Relaxed crystal structures

Li2Si2O5 (Ccc2), relaxed in r2SCAN+rVV10:
{"group": "Ccc2", "cell": {"a": 5.778, "b": 14.607, "c": 4.759}, "sites": [["Li", "8d", 0.3481, 0.0573, 0], ["Si", "8d", 0.1559, 0.1479, 0.4992], ["O", "4c", 0.25, 0.25, 0.4381], ["O", "8d", 0.3308, 0.071, 0.4028], ["O", "8d", 0.0964, 0.1376, 0.8369]]}

Li2Si3O7 (Cmc21), relaxed in r2SCAN+rVV10:
{"group": "Cmc2_1", "cell": {"a": 20.002, "b": 5.798, "c": 4.771}, "sites": [["Li", "8b", 0.2129, 0.1507, 0], ["Si", "4a", 0, 0.1454, 0.5306], ["Si", "8b", 0.1432, 0.35, 0.5021], ["O", "4a", 0, 0.0989, 0.8644], ["O", "8b", 0.0662, 0.2834, 0.4413], ["O", "8b", 0.153, 0.4002, 0.8397], ["O", "8b", 0.1992, 0.1734, 0.4049]]}

Li2Si4O9 (R-3), relaxed in r2SCAN+rVV10:
{"group": "R-3", "cell": {"a": 21.15, "c": 4.773}, "sites": [["Li", "18f", 0.0197, 0.0921, 0.7081], ["Si", "18f", 0.0372, 0.1831, 0.2123], ["Si", "18f", 0.0802, 0.5454, 0.3717], ["O", "9d", 0.5, 0, 0.5], ["O", "18f", 0.0229, 0.1038, 0.2875], ["O", "18f", 0.0351, 0.8097, 0.7343], ["O", "18f", 0.0576, 0.1972, 0.877], ["O", "18f", 0.0848, 0.5237, 0.0502]]}

Li2Si6O13 (Cc), relaxed in r2SCAN+rVV10:
{"group": "Cc", "cell": {"a": 8.02, "b": 29.212, "c": 4.848, "beta": 91.08}, "sites": [["Li", "4a", 0.104, 0.0276, 0.585], ["Li", "4a", 0.8715, 0.0268, 0.9525], ["Si", "4a", 0.217, 0.0772, 0.0707], ["Si", "4a", 0.108, 0.1302, 0.5728], ["Si", "4a", 0.7836, 0.0836, 0.4607], ["Si", "4a", 0.5746, 0.101, 0.9503], ["Si", "4a", 0.2946, 0.2229, 0.5418], ["Si", "4a", 0.5125, 0.2075, 0.0529], ["O", "4a", 0.114, 0.0334, 0.9832], ["O", "4a", 0.8632, 0.0363, 0.5546], ["O", "4a", 0.9099, 0.1271, 0.5088], ["O", "4a", 0.4148, 0.0702, 0.0203], ["O", "4a", 0.1788, 0.1788, 0.476], ["O", "4a", 0.5403, 0.1532, 0.0332], ["O", "4a", 0.1853, 0.2679, 0.4753], ["O", "4a", 0.195, 0.0882, 0.402], ["O", "4a", 0.1535, 0.1223, 0.8964], ["O", "4a", 0.7344, 0.081, 0.1279], ["O", "4a", 0.6147, 0.0964, 0.6263], ["O", "4a", 0.3572, 0.2232, 0.859], ["O", "4a", 0.4616, 0.2216, 0.3616]]}

Li2Si6O13 (Cc), relaxed in r2SCAN+rVV10:
{"group": "Cc", "cell": {"a": 8.076, "b": 28.859, "c": 4.864, "beta": 89.84}, "sites": [["Li", "4a", 0.1, 0.0278, 0.58], ["Li", "4a", 0.8733, 0.0274, 0.0842], ["Si", "4a", 0.2177, 0.0774, 0.0768], ["Si", "4a", 0.1131, 0.1311, 0.5907], ["Si", "4a", 0.7863, 0.0837, 0.5825], ["Si", "4a", 0.5758, 0.1, 0.0854], ["Si", "4a", 0.301, 0.2237, 0.5242], ["Si", "4a", 0.5181, 0.207, 0.024], ["O", "4a", 0.1095, 0.0349, 0.9771], ["O", "4a", 0.8668, 0.0368, 0.4793], ["O", "4a", 0.9142, 0.1277, 0.5679], ["O", "4a", 0.4148, 0.0681, 0.036], ["O", "4a", 0.1797, 0.1798, 0.4777], ["O", "4a", 0.5401, 0.152, 0.9834], ["O", "4a", 0.1946, 0.2694, 0.4549], ["O", "4a", 0.1909, 0.0884, 0.4076], ["O", "4a", 0.1701, 0.1244, 0.9068], ["O", "4a", 0.7289, 0.078, 0.9078], ["O", "4a", 0.624, 0.0991, 0.407], ["O", "4a", 0.3687, 0.2257, 0.8348], ["O", "4a", 0.4644, 0.2197, 0.3346]]}

Li2Si5O11 (C2), relaxed in r2SCAN+rVV10:
{"group": "C2", "cell": {"a": 24.492, "b": 4.845, "c": 8.235, "beta": 97.2}, "sites": [["Li", "4c", 0.0333, 0.58, 0.1212], ["Li", "4c", 0.0322, 0.0814, 0.8977], ["Si", "4c", 0.0948, 0.0783, 0.2548], ["Si", "4c", 0.1574, 0.5953, 0.1628], ["Si", "4c", 0.0956, 0.582, 0.8248], ["Si", "4c", 0.116, 0.0798, 0.6259], ["Si", "4c", 0.2601, 0.5433, 0.3977], ["O", "4c", 0.0436, 0.9794, 0.1317], ["O", "4c", 0.0415, 0.4759, 0.8922], ["O", "4c", 0.1488, 0.582, 0.9658], ["O", "4c", 0.0842, 0.0374, 0.4444], ["O", "4c", 0.2182, 0.491, 0.2326], ["O", "4c", 0.1785, 0.9694, 0.6381], ["O", "4c", 0.1088, 0.4084, 0.2303], ["O", "4c", 0.1502, 0.9076, 0.2266], ["O", "4c", 0.0857, 0.9026, 0.7581], ["O", "4c", 0.113, 0.4017, 0.6731], ["O", "4c", 0.2586, 0.8608, 0.4551]]}

Li2Si5O11 (C2), relaxed in r2SCAN+rVV10:
{"group": "C2", "cell": {"a": 24.88, "b": 4.811, "c": 8.177, "beta": 97.1}, "sites": [["Li", "4c", 0.0337, 0.555, 0.1258], ["Li", "4c", 0.0343, 0.9598, 0.8987], ["Si", "4c", 0.095, 0.0586, 0.2556], ["Si", "4c", 0.1567, 0.5645, 0.1575], ["Si", "4c", 0.0969, 0.4576, 0.8246], ["Si", "4c", 0.1193, 0.9497, 0.6288], ["Si", "4c", 0.2583, 0.426, 0.3959], ["O", "4c", 0.0419, 0.9716, 0.1409], ["O", "4c", 0.0425, 0.5442, 0.8925], ["O", "4c", 0.1498, 0.5138, 0.9608], ["O", "4c", 0.089, 0.0268, 0.4499], ["O", "4c", 0.216, 0.4619, 0.2319], ["O", "4c", 0.1828, 0.023, 0.6437], ["O", "4c", 0.1082, 0.3907, 0.2306], ["O", "4c", 0.1481, 0.8847, 0.2107], ["O", "4c", 0.0935, 0.125, 0.7725], ["O", "4c", 0.1089, 0.6242, 0.6599], ["O", "4c", 0.2607, 0.1057, 0.4543]]}

Li2Si5O11 (P21/c), relaxed in r2SCAN+rVV10:
{"group": "P2_1/a", "cell": {"a": 24.751, "b": 4.827, "c": 8.169, "beta": 97.14}, "sites": [["Li", "4e", 0.0321, 0.5641, 0.1253], ["Li", "4e", 0.033, 0.9397, 0.8976], ["Si", "4e", 0.0944, 0.053, 0.2549], ["Si", "4e", 0.156, 0.5583, 0.1568], ["Si", "4e", 0.0961, 0.4513, 0.8234], ["Si", "4e", 0.1186, 0.9438, 0.6287], ["Si", "4e", 0.2583, 0.4202, 0.3958], ["O", "4e", 0.0411, 0.9622, 0.1409], ["O", "4e", 0.0414, 0.5404, 0.8907], ["O", "4e", 0.1492, 0.5085, 0.9599], ["O", "4e", 0.0885, 0.0224, 0.4496], ["O", "4e", 0.2156, 0.4553, 0.2317], ["O", "4e", 0.1826, 0.0159, 0.6446], ["O", "4e", 0.1072, 0.3839, 0.2288], ["O", "4e", 0.1476, 0.8776, 0.2105], ["O", "4e", 0.0926, 0.1195, 0.7721], ["O", "4e", 0.1081, 0.6191, 0.659], ["O", "4e", 0.2606, 0.1013, 0.4547]]}

Li2Si5O11 (C2), relaxed in r2SCAN:
{"group": "C2", "cell": {"a": 24.59, "b": 4.863, "c": 8.257, "beta": 97.82}, "sites": [["Li", "4c", 0.0337, 0.5747, 0.1211], ["Li", "4c", 0.032, 0.0791, 0.8979], ["Si", "4c", 0.0954, 0.0666, 0.2579], ["Si", "4c", 0.1574, 0.5825, 0.1662], ["Si", "4c", 0.0951, 0.5835, 0.8265], ["Si", "4c", 0.1164, 0.0842, 0.6289], ["Si", "4c", 0.2599, 0.4232, 0.3975], ["O", "4c", 0.0441, 0.9711, 0.1332], ["O", "4c", 0.0412, 0.4767, 0.8918], ["O", "4c", 0.1482, 0.5814, 0.9692], ["O", "4c", 0.0848, 0.0341, 0.4473], ["O", "4c", 0.2174, 0.466, 0.2321], ["O", "4c", 0.1798, 0.9969, 0.642], ["O", "4c", 0.1091, 0.3943, 0.2301], ["O", "4c", 0.1505, 0.8902, 0.2357], ["O", "4c", 0.0868, 0.9045, 0.7605], ["O", "4c", 0.1116, 0.4047, 0.6744], ["O", "4c", 0.2585, 0.108, 0.4566]]}

LiBO2 (P21/c), relaxed in r2SCAN+rVV10:
{"group": "P2_1/c", "cell": {"a": 5.87, "b": 4.348, "c": 6.277, "beta": 116.83}, "sites": [["Li", "4e", 0.431, 0.211, 0.3402], ["B", "4e", 0.1238, 0.6745, 0.2704], ["O", "4e", 0.0844, 0.3543, 0.2578], ["O", "4e", 0.3528, 0.7757, 0.311]]}

Li2Si5O11 (Aem2), relaxed in r2SCAN+rVV10:
{"group": "Aem2", "cell": {"a": 6.175, "b": 29.563, "c": 4.855}, "sites": [["Li", "8d", 0.3587, 0.0289, 0], ["Si", "8d", 0.14, 0.0654, 0.4972], ["Si", "8d", 0.3612, 0.155, 0.5543], ["Si", "4c", 0.1414, 0.25, 0.5759], ["O", "8d", 0.3392, 0.0358, 0.3989], ["O", "8d", 0.0839, 0.0545, 0.8231], ["O", "8d", 0.1758, 0.1197, 0.466], ["O", "8d", 0.421, 0.1468, 0.8746], ["O", "8d", 0.2811, 0.2059, 0.4996], ["O", "4c", 0.0811, 0.25, 0.8995]]}
